Crystal record: W2Ni (I4/mcm)

This crystal was built from Nb2Ni (I4/mcm; itself a constructed crystal) by replacing Nb by W.

Method
The geometry is from r2SCAN (VASP, 500 eV cutoff) under symmetry constraints. Values from PBEsol (Quantum ESPRESSO) and the machine-learned potential PET-OMat-S follow a separate relaxation.

Computing times, on virtual CPUs of a shared AMD EPYC server
Method | k-points | One run
r2SCAN (VASP) | 10×10×10 | not given
r2SCAN (GPAW) | 10×10×10 | 4.8 min on 8 CPUs
PBEsol (Quantum ESPRESSO) | 10×10×10 | not given
mBEEF (VASP) | 10×10×10 | not given
r2SCAN+rVV10 (VASP) | 10×10×10 | not given
PET-OMat-S | n/a | under 1 s on 1 CPU
One run is the wall time to compute the 6-atom cell from scratch, at fixed geometry with those k-points, plus any analysis of its bands, orbitals and charges, which differs between methods.

The properties listed below are for a state with no moment on Ni. The density of states is a broadened average over interpolated bands, and can be 20% or more from the value at the Fermi level itself.

Properties
Formation energy (eV/atom): r2SCAN gives 0.124, PBEsol gives 0.069, PET-OMat-S gives 0.083
Volume per atom (Å³): r2SCAN gives 14.06, PBEsol gives 13.86, PET-OMat-S gives 14.30
Bulk modulus (GPa): PET-OMat-S gives 274
Density of states at E_F (states/eV per atom): r2SCAN gives 0.97, PBEsol gives 1.00

It has no band gap in r2SCAN, and the states at the Fermi level are mainly W d and Ni d.

Stability
At 0 K, PET-OMat-S finds no imaginary vibration in a supercell of 48 atoms. In r2SCAN it is unstable against its elements.

Structure
data_W2Ni
_symmetry_space_group_name_H-M 'I4/mcm'
_symmetry_Int_Tables_number 140
_cell_length_a 5.969
_cell_length_b 5.969
_cell_length_c 4.733
_cell_angle_alpha 90
_cell_angle_beta 90
_cell_angle_gamma 90
loop_
_atom_site_label
_atom_site_fract_x
_atom_site_fract_y
_atom_site_fract_z
Ni1 0 0 0.25
W1 0.3423 0.1577 0